Relaxed point defects in CN2Na2 (C2/m)

Each is one defect in a periodic cell, named by the atoms that it adds and removes. Nearby atoms may have rearranged, and its site needn't be the most stable one. Unless it was free, the lattice is the bulk crystal's, which may come from another functional.

One interstitial H atom (C12HN24Na24, charge +1), loosely relaxed in r2SCAN:
61
Lattice="4.3358 -7.4298 -5.0945 -4.3358 -7.4298 5.0945 -10.0302 0 -0.1131" pbc="T T T"
N -5.167 -7.319 -4.081
N -0.259 -7.435 -3.968
H -4.433 -6.555 -4.003
Na -2.616 -7.604 -3.482
Na 2.113 -7.408 -3.512
Na -5.331 -12.377 -1.661
Na -7.83 -9.888 -1.683
Na -0.328 -12.311 -1.591
Na -2.834 -9.949 -1.585
Na -5.349 -7.429 -1.565
Na -7.892 -4.954 -1.61
Na -2.888 -4.997 -1.584
Na -0.356 -2.562 -1.587
Na -5.344 -2.421 -1.585
Na -0.301 -7.442 -1.524
N -7.891 -12.372 -1.294
N -5.396 -9.91 -1.25
N -7.899 -7.43 -1.259
N -2.878 -12.402 -1.194
N -0.378 -9.892 -1.167
N -2.929 -7.466 -1.174
N -0.437 -4.99 -1.171
N -5.457 -4.927 -1.179
N -2.901 -2.471 -1.199
N -7.967 -2.446 -1.238
C -7.65 -12.491 -0.093
C -10.032 -9.864 -0.102
C -5.049 -9.948 -0.064
C -7.511 -7.434 -0.084
C -7.534 -2.477 -0.079
C -4.982 -14.847 -0.049
C -2.504 -12.396 -0.015
C -2.527 -7.457 -0.004
C -0.016 -4.98 -0.007
C -5.023 -4.94 -0.021
C -2.472 -2.444 -0.039
N -9.622 -4.97 1.042
N -7.441 -12.651 1.124
N -4.701 -9.987 1.125
N -9.655 -9.834 1.078
N -7.115 -7.437 1.088
N -4.59 -4.955 1.138
N -7.104 -2.508 1.082
N -2.032 -2.413 1.119
N -2.128 -12.391 1.166
N -2.134 -7.447 1.169
Na -4.719 -12.426 1.537
Na -7.234 -9.915 1.498
Na -4.702 -7.456 1.486
Na -9.691 -7.41 1.461
Na -7.182 -4.97 1.491
Na -2.165 -4.944 1.514
Na -9.664 -2.535 1.473
Na -4.638 -2.49 1.521
Na -9.864 -12.126 1.603
Na -2.232 -9.899 1.556
Na -12.074 -7.445 3.395
Na -7.213 -7.427 3.461
N -9.71 -7.405 3.873
N -4.79 -7.458 3.955
C -4.294 -7.36 5.04

One interstitial H atom (C12HN24Na24, charge -1), loosely relaxed in r2SCAN:
61
Lattice="4.3358 -7.4298 -5.0945 -4.3358 -7.4298 5.0945 -10.0302 0 -0.1131" pbc="T T T"
N -4.893 -7.643 -4.299
N -0.289 -7.438 -4.002
Na -2.737 -7.445 -3.575
Na 2.096 -7.442 -3.535
H -6.603 -6.387 -2.645
Na -5.345 -12.38 -1.693
Na -7.815 -5.006 -1.743
Na -2.853 -9.953 -1.648
Na -7.884 -9.921 -1.639
Na -5.275 -7.442 -1.642
Na -0.442 -7.448 -1.607
Na -2.806 -4.903 -1.61
Na -5.304 -2.408 -1.642
Na -0.313 -2.444 -1.606
Na -0.372 -12.417 -1.49
N -2.961 -12.409 -1.354
N -5.408 -9.906 -1.266
N -7.901 -2.508 -1.273
N -7.9 -12.378 -1.231
N -2.888 -7.434 -1.184
N -0.406 -4.926 -1.201
N -2.826 -2.398 -1.197
N -0.478 -9.967 -1.134
N -5.181 -4.688 -1.1
N -8.322 -7.636 -0.996
C -2.647 -12.265 -0.162
C -7.506 -12.37 -0.058
C -5.045 -9.874 -0.081
C -7.473 -2.523 -0.112
C -0.045 -9.952 0.023
C -7.659 -7.523 0.028
C -2.509 -7.424 -0.006
C -0.012 -4.94 -0.029
C -2.474 -2.442 -0.015
C -4.866 -4.835 0.079
N -2.32 -12.126 1.015
N -9.652 -4.953 1.031
N -7.041 -2.541 1.045
N -7.108 -12.361 1.112
N -9.645 -9.939 1.071
N -4.685 -9.841 1.099
N -7.04 -7.412 1.099
N -2.121 -7.415 1.168
N -2.116 -2.486 1.171
N -4.564 -4.985 1.273
Na -9.721 -7.432 1.415
Na -7.146 -4.99 1.406
Na -9.667 -2.497 1.436
Na -9.732 -12.428 1.549
Na -4.701 -12.337 1.523
Na -7.207 -9.874 1.506
Na -2.205 -9.839 1.554
Na -4.691 -7.399 1.55
Na -2.175 -4.954 1.606
Na -4.666 -2.52 1.56
Na -12.162 -7.433 3.479
Na -7.158 -7.391 3.454
N -9.735 -7.41 3.838
N -4.813 -7.41 3.907
C -14.225 -7.524 4.866
C -9.344 -7.423 5.01

One interstitial H atom (C12HN24Na24, atomic moments summing to 0.6 μB), loosely relaxed in r2SCAN:
61
Lattice="4.3358 -7.4298 -5.0945 -4.3358 -7.4298 5.0945 -10.0302 0 -0.1131" pbc="T T T"
N -5.226 -7.445 -4.015
N -0.232 -7.444 -3.994
H -4.618 -6.686 -3.672
Na -2.665 -7.557 -3.572
Na 2.231 -7.437 -3.616
Na -5.311 -12.364 -1.669
Na -7.819 -9.888 -1.694
Na -0.29 -12.409 -1.571
Na -2.829 -9.933 -1.617
Na -0.284 -7.444 -1.581
Na -7.885 -4.972 -1.642
Na -2.887 -4.985 -1.621
Na -5.362 -2.46 -1.615
Na -5.351 -7.461 -1.543
Na -0.364 -2.488 -1.541
N -7.786 -12.312 -1.319
N -7.913 -7.441 -1.267
N -2.89 -12.393 -1.193
N -5.368 -9.905 -1.235
N -0.38 -9.917 -1.183
N -2.877 -7.459 -1.206
N -5.434 -4.963 -1.227
N -0.441 -4.977 -1.171
N -7.934 -2.488 -1.243
N -2.954 -2.512 -1.191
C -9.942 -14.45 -0.169
C -7.533 -12.402 -0.114
C -7.529 -7.446 -0.09
C -5.027 -4.98 -0.057
C -7.503 -2.504 -0.085
C -2.539 -12.361 -0.007
C -5.029 -9.915 -0.046
C -0.01 -9.877 -0.004
C -2.518 -7.449 -0.021
C -0.008 -4.968 -0.012
C -2.525 -2.508 -0.032
N -9.602 -4.957 1.033
N -7.27 -12.493 1.096
N -4.69 -9.924 1.146
N -9.67 -9.84 1.064
N -7.135 -7.45 1.083
N -4.62 -4.998 1.112
N -7.066 -2.518 1.074
N -2.095 -2.504 1.129
N -2.194 -12.328 1.181
N -2.158 -7.438 1.163
Na -9.682 -2.452 1.434
Na -4.738 -12.394 1.528
Na -9.848 -12.194 1.472
Na -7.228 -9.937 1.507
Na -9.716 -7.412 1.472
Na -7.175 -4.978 1.505
Na -2.165 -4.966 1.524
Na -4.64 -2.524 1.519
Na -2.247 -9.882 1.579
Na -4.714 -7.457 1.609
Na -7.176 -7.451 3.495
Na -12.178 -7.415 3.453
N -9.739 -7.424 3.866
N -4.847 -7.534 4.058
C -9.317 -7.431 5.028
